Relaxed structures: CsCoS2

In CsCoS2, every Co atom was replaced by B, Cr or Ni. Each began in the structure of CsCoS2, and the atoms and the lattice relaxed within its symmetry.

CsBS2 (Immm), relaxed in r2SCAN (VASP):
{"group": "Immm", "cell": {"a": 5.222, "b": 7.069, "c": 11.439}, "sites": [["B", "4e", 0.2478, 0, 0], ["Cs", "4i", 0, 0, 0.3198], ["S", "4g", 0, 0.2038, 0], ["S", "4j", 0, 0.5, 0.3755]]}

CsBS2 (Immm), relaxed in PBEsol (VASP):
{"group": "Immm", "cell": {"a": 5.2, "b": 6.949, "c": 11.218}, "sites": [["B", "4e", 0.2475, 0, 0], ["Cs", "4i", 0, 0, 0.3164], ["S", "4g", 0, 0.207, 0], ["S", "4j", 0, 0.5, 0.3733]]}

CsCrS2 (Immm), spin-polarized, relaxed in PBEsol (VASP):
{"group": "Immm", "cell": {"a": 5.342, "b": 7.007, "c": 11.646}, "sites": [["Cr", "4e", 0.2486, 0, 0], ["Cs", "4i", 0, 0, 0.3302], ["S", "4g", 0, 0.2423, 0], ["S", "4j", 0, 0.5, 0.3542]]}

CsNiS2 (Immm), relaxed in PBEsol (VASP):
{"group": "Immm", "cell": {"a": 5.493, "b": 6.787, "c": 11.22}, "sites": [["Cs", "4i", 0, 0, 0.32], ["Ni", "4e", 0.2404, 0, 0], ["S", "4g", 0, 0.2482, 0], ["S", "4j", 0, 0.5, 0.3574]]}
